Relaxed structures from a DFT study of an interstitial O2 molecule in amorphous Ga-Zn oxide (Ga:Zn = 5:1)

They can include metastable forms and reference structures, such as a clean host or a free molecule. Learned potentials proposed many of the starting structures, and made any amorphous part.

A periodic cell (Ga60O104Zn12, charge -2), relaxed in HSE06:
176
Lattice="12.7669 0 0 0 12.7669 0 0 0 12.7669" pbc="T T T"
O 5.559 11.56 0.072
O 7.693 0.539 0.232
O 11.007 3.854 0.216
O 0.767 5.172 0.217
Ga 3.704 7.033 0.152
O 11.985 9.156 0.248
O 12.223 12.156 0.17
O 0.568 2.164 0.341
Ga 5.873 9.812 0.389
Ga 11.775 1.129 0.528
Ga 1.165 8.945 0.54
O 2.677 0.231 0.708
Ga 7.122 2.251 0.694
Ga 1.247 11.771 0.706
Zn 10.923 10.83 0.822
O 10.556 6.517 0.926
O 4.628 8.534 0.937
O 5.864 4.04 1.013
O 7.581 9.709 1.15
O 2.817 3.083 1.234
O 8.059 6.038 1.292
Zn 4.42 12.502 1.307
Zn 8.259 11.831 1.386
O 3.015 6.067 1.57
Ga 1.771 1.576 1.707
Ga 11.452 7.981 1.732
O 0.539 7.619 1.798
Ga 4.507 3.101 1.883
O 1.545 10.251 1.87
O 5.247 1.437 1.998
Ga 11.194 3.615 2.019
Ga 1.09 5.859 1.962
O 0.71 0.103 2.25
O 11.114 1.779 2.181
Ga 6.632 5.334 2.216
O 10.218 9.369 2.208
O 7.787 2.17 2.456
O 4.389 10.905 2.547
Ga 9.6 6.13 2.595
O 10.129 11.947 2.634
O 12.726 4.339 2.666
Ga 8.081 8.906 2.741
O 5.312 6.516 2.812
Ga 4.844 8.317 2.775
O 9.769 4.324 2.929
O 7.19 12.101 2.975
Ga 2.748 10.428 3.245
Ga 6.519 1.027 3.345
O 11.211 6.996 3.346
Ga 3.667 5.684 3.351
O 6.293 9.178 3.426
O 4.33 3.939 3.529
Ga 10.475 0.726 3.602
O 1.593 2.102 3.64
O 8.476 7.261 3.56
O 1.786 5.535 3.705
O 7.022 4.441 3.764
O 3.35 8.739 3.798
Ga 10.307 10.492 3.808
Ga 5.921 11.012 3.763
Ga 8.51 3.248 3.912
Ga 0.986 0.353 4.01
Ga 0.782 3.732 4.248
O 4.979 12.675 4.213
O 8.73 9.629 4.409
O 12.035 0.42 4.645
O 1.962 11.626 4.554
O 9.288 1.626 4.673
O 11.776 9.751 4.717
Ga 11.833 7.88 4.798
O 6.486 2.017 4.912
Ga 5.59 3.653 4.898
O 3.738 6.33 5.156
O 11.991 3.138 5.263
Ga 8.734 7.978 5.369
O 6.622 10.877 5.535
O 10.069 11.534 5.458
O 4.739 0.023 5.594
O 9.06 4.099 5.587
Ga 1.912 6.163 5.599
O 0.535 7.357 5.672
Zn 3.752 8.421 5.728
O 1.604 4.341 5.878
O 10.427 7.462 5.976
Ga 8.411 10.967 6.124
Ga 12.151 1.435 6.215
O 4.197 2.714 6.228
Ga 10.637 3.743 6.349
O 7.465 7.114 6.323
O 3.801 10.295 6.255
Ga 11.716 10.904 6.321
O 6.12 4.523 6.406
Ga 2.235 11.174 6.373
Zn 8.564 1.388 6.633
Ga 5.523 1.452 6.608
Zn 7.922 5.24 6.582
Zn 5.138 6.086 6.579
O 1.199 1.626 6.687
Ga 2.482 2.978 6.8
O 0.777 10.104 6.794
Ga 5.304 11.243 6.766
O 5.051 7.949 7.105
O 8.47 9.333 7.08
O 2.498 7.546 7.188
O 12.249 12.52 7.182
O 10.606 2.011 7.28
O 8.168 12.32 7.398
O 6.979 2.105 7.556
O 10.972 4.991 7.64
Ga 10.97 6.831 7.629
Ga 0.919 8.432 7.609
Ga 6.766 8.479 7.571
O 2.519 12.353 7.75
O 5.261 0.005 7.875
O 10.964 10.255 7.878
O 6.063 10.196 8.208
Ga 0.926 0.31 8.285
O 12.473 7.371 8.365
O 2.504 3.594 8.524
Zn 6.484 3.719 8.477
O 8.046 4.885 8.531
O 4.624 5.72 8.475
Ga 3.719 7.336 8.604
Ga 9.566 9.341 8.732
O 9.692 7.441 8.858
Ga 10.973 1.536 9.136
Ga 7.439 11.869 9.055
Ga 3.935 12.517 9.107
O 0.049 1.647 9.221
O 6.997 7.642 9.208
Ga 11.604 11.161 9.402
Zn 10.908 4.51 9.486
Ga 8.296 6.362 9.511
O 1.453 8.835 9.532
Ga 3.561 4.697 9.581
O 0.585 11.641 9.586
Zn 1.068 3.21 9.713
O 8.408 10.383 9.707
O 2.51 6.247 9.802
O 3.508 10.876 9.844
O 10.575 12.64 9.826
Ga 5.21 10.048 9.932
O 3.293 1.134 10.001
O 10.034 2.848 9.954
O 4.472 8.329 9.954
O 5.215 3.737 10.14
O 5.832 11.826 10.171
O 10.947 9.7 10.274
Ga 1.8 10.453 10.328
O 7.912 0.337 10.412
O 12.554 4.339 10.519
Ga 1.273 7.297 10.582
Ga 5.958 7.442 10.787
Ga 4.23 2.313 10.945
O 2.769 3.562 11.186
O 10.01 5.312 11.192
O 7.474 6.186 11.223
O 12.339 7.012 11.281
Ga 9.421 0.016 11.386
O 6.343 9.224 11.432
Ga 11.173 8.409 11.481
Zn 8.403 9.743 11.581
Ga 6.417 0.064 11.674
Ga 9.703 3.197 11.764
Zn 6.305 4.581 11.751
O 4.954 6.262 11.845
O 9.396 8.093 11.831
Ga 11.881 5.264 12.001
O 5.511 1.67 12.06
O 1.553 10.448 12.13
O 10.303 1.407 12.214
O 7.942 3.4 12.25
O 2.172 7.797 12.21
Ga 8.993 6.377 12.442
O 9.364 11.269 12.462
Ga 1.645 3.628 12.627
